Relaxed crystal structures

YBiIn2O6 (I4/mmm), relaxed in r2SCAN+rVV10:
{"group": "I4/mmm", "cell": {"a": 4.409, "c": 13.152}, "sites": [["Y", "2a", 0, 0, 0], ["Bi", "2b", 0, 0, 0.5], ["In", "4d", 0, 0.5, 0.25], ["O", "4e", 0, 0, 0.2461], ["O", "8g", 0, 0.5, 0.0899]]}

YBiIn2O6 (Ibca), relaxed in r2SCAN+rVV10:
{"group": "Ibca", "cell": {"a": 10.491, "b": 10.555, "c": 10.426}, "sites": [["In", "8b", 0.25, 0.25, 0.25], ["Bi", "8c", 0.4697, 0, 0.25], ["Y", "8d", 0.25, 0.465, 0], ["In", "8e", 0, 0.25, 0.4662], ["O", "16f", 0.3888, 0.1625, 0.3842], ["O", "16f", 0.375, 0.3819, 0.1533], ["O", "16f", 0.1529, 0.3756, 0.3948]]}

YBiIn2O6 (Pmc21), relaxed in r2SCAN+rVV10:
{"group": "Pmc2_1", "cell": {"a": 8.051, "b": 5.536, "c": 5.91}, "sites": [["Y", "2a", 0, 0.2268, 0], ["Bi", "2b", 0.5, 0.2588, 0.1088], ["In", "4c", 0.2437, 0.2533, 0.5626], ["O", "2a", 0, 0.3956, 0.6372], ["O", "2b", 0.5, 0.122, 0.528], ["O", "4c", 0.1732, 0.0584, 0.2647], ["O", "4c", 0.2998, 0.4086, 0.8952]]}

YBiIn2O6 (P31m), relaxed in r2SCAN+rVV10:
{"group": "P31m", "cell": {"a": 6.318, "c": 12.499}, "sites": [["Y", "1a", 0, 0, 0.272], ["Y", "2b", "1/3", "2/3", 0.2396], ["Bi", "1a", 0, 0, 0.7648], ["Bi", "2b", "1/3", "2/3", 0.7439], ["In", "3c", 0.333, 0, 0.0103], ["In", "3c", 0.6669, 0, 0.4973], ["O", "3c", 0.3083, 0, 0.1777], ["O", "3c", 0.716, 0, 0.6657], ["O", "3c", 0.6395, 0, 0.3315], ["O", "3c", 0.3962, 0, 0.8444], ["O", "1a", 0, 0, 0.4661], ["O", "1a", 0, 0, 0.9862], ["O", "2b", "1/3", "2/3", 0.0366], ["O", "2b", "1/3", "2/3", 0.5208]]}

YBiIn2O6 (Pmn21), relaxed in r2SCAN+rVV10:
{"group": "Pmn2_1", "cell": {"a": 8.035, "b": 5.941, "c": 5.523}, "sites": [["Y", "2a", 0, 0.179, 0], ["Bi", "2a", 0, 0.7149, 0.4688], ["In", "4b", 0.2467, 0.2626, 0.4785], ["O", "2a", 0, 0.2902, 0.6194], ["O", "2a", 0, 0.8161, 0.8465], ["O", "4b", 0.1787, 0.9522, 0.2814], ["O", "4b", 0.195, 0.416, 0.1325]]}

YBiIn2O6 (R3), relaxed in r2SCAN+rVV10:
{"group": "R3", "cell": {"a": 5.726, "c": 14.553}, "sites": [["Y", "3a", 0, 0, 0.29], ["Bi", "3a", 0, 0, 0.787], ["In", "3a", 0, 0, 0.0087], ["In", "3a", 0, 0, 0.5089], ["O", "9b", 0.0748, 0.3635, 0.0716], ["O", "9b", 0.6358, 0.9461, 0.5707]]}

YBiIn2O6 (P21/m), relaxed in r2SCAN+rVV10:
{"group": "P2_1/m", "cell": {"a": 5.545, "b": 8.055, "c": 5.909, "beta": 91.1}, "sites": [["Y", "2e", 0.0175, 0.25, 0.5591], ["Bi", "2e", 0.4873, 0.25, 0.0456], ["In", "2a", 0, 0, 0], ["In", "2d", 0.5, 0, 0.5], ["O", "2e", 0.6371, 0.25, 0.4561], ["O", "2e", 0.8663, 0.25, 0.9314], ["O", "4f", 0.1694, 0.0609, 0.3198], ["O", "4f", 0.3122, 0.0711, 0.8062]]}

YBiIn2O6 (P3), relaxed in r2SCAN+rVV10:
{"group": "P3", "cell": {"a": 6.312, "c": 12.497}, "sites": [["Bi", "1a", 0, 0, 0.272], ["Y", "1b", "1/3", "2/3", 0.2442], ["Y", "1c", "2/3", "1/3", 0.2433], ["Bi", "1a", 0, 0, 0.7689], ["Bi", "1b", "1/3", "2/3", 0.7512], ["Y", "1c", "2/3", "1/3", 0.7399], ["In", "3d", 0.3348, 0.0006, 0.0089], ["In", "3d", 0.6657, 0.0004, 0.5042], ["O", "3d", 0.3089, 0.9987, 0.1778], ["O", "3d", 0.6205, 1.0012, 0.3391], ["O", "3d", 0.7172, 0.0215, 0.6735], ["O", "3d", 0.3938, 1.0037, 0.8439], ["O", "1a", 0, 0, 0.4819], ["O", "1a", 0, 0, 0.989], ["O", "1b", "1/3", "2/3", 0.0375], ["O", "1b", "1/3", "2/3", 0.5299], ["O", "1c", "2/3", "1/3", 0.0399], ["O", "1c", "2/3", "1/3", 0.5349]]}

YBiIn2O6 (P21/m), relaxed in r2SCAN+rVV10:
{"group": "P2_1/m", "cell": {"a": 8.11, "b": 8.059, "c": 8.096, "beta": 93.72}, "sites": [["Bi", "2e", 0.0098, 0.25, 0.9677], ["Bi", "2e", 0.0243, 0.25, 0.4813], ["Y", "2e", 0.5257, 0.25, 0.4636], ["Y", "2e", 0.5449, 0.25, 0.9806], ["In", "4f", 0.2546, 0.0027, 0.2511], ["In", "4f", 0.255, 0.0086, 0.7455], ["O", "2e", 0.3013, 0.25, 0.844], ["O", "2e", 0.7807, 0.25, 0.351], ["O", "2e", 0.6536, 0.25, 0.7173], ["O", "2e", 0.1521, 0.25, 0.2047], ["O", "4f", 0.4977, 0.0725, 0.1845], ["O", "4f", 0.994, 0.0559, 0.6803], ["O", "4f", 0.8053, 0.0713, 0.0072], ["O", "4f", 0.3306, 0.0588, 0.5018]]}

YBiIn2O6 (P21/m), relaxed in r2SCAN+rVV10:
{"group": "P2_1/m", "cell": {"a": 8.097, "b": 8.058, "c": 8.097, "beta": 93.97}, "sites": [["Bi", "2e", 0.7709, 0.25, 0.722], ["Bi", "2e", 0.7781, 0.25, 0.238], ["Y", "2e", 0.2693, 0.25, 0.2058], ["Y", "2e", 0.2916, 0.25, 0.7246], ["In", "2a", 0, 0, 0], ["In", "2b", 0.5, 0, 0], ["In", "2c", 0, 0, 0.5], ["In", "2d", 0.5, 0, 0.5], ["O", "2e", 0.0446, 0.25, 0.5861], ["O", "2e", 0.5353, 0.25, 0.108], ["O", "2e", 0.4049, 0.25, 0.4588], ["O", "2e", 0.9021, 0.25, 0.9607], ["O", "4f", 0.2489, 0.0785, 0.9463], ["O", "4f", 0.7421, 0.0463, 0.4134], ["O", "4f", 0.5545, 0.0744, 0.756], ["O", "4f", 0.0846, 0.0527, 0.2537]]}

YBiIn2O6 (Pbcm), relaxed in r2SCAN+rVV10:
{"group": "Pbcm", "cell": {"a": 7.139, "b": 12.445, "c": 6.237}, "sites": [["Y", "4d", 0.1179, 0.0508, 0.25], ["Bi", "4d", 0.3805, 0.5549, 0.25], ["In", "4c", 0.8638, 0.25, 0], ["In", "4d", 0.3563, 0.2738, 0.25], ["O", "4d", 0.0632, 0.2369, 0.25], ["O", "4d", 0.3461, 0.7323, 0.25], ["O", "8e", 0.1454, 0.575, 0.015], ["O", "8e", 0.3569, 0.1264, 0.0267]]}
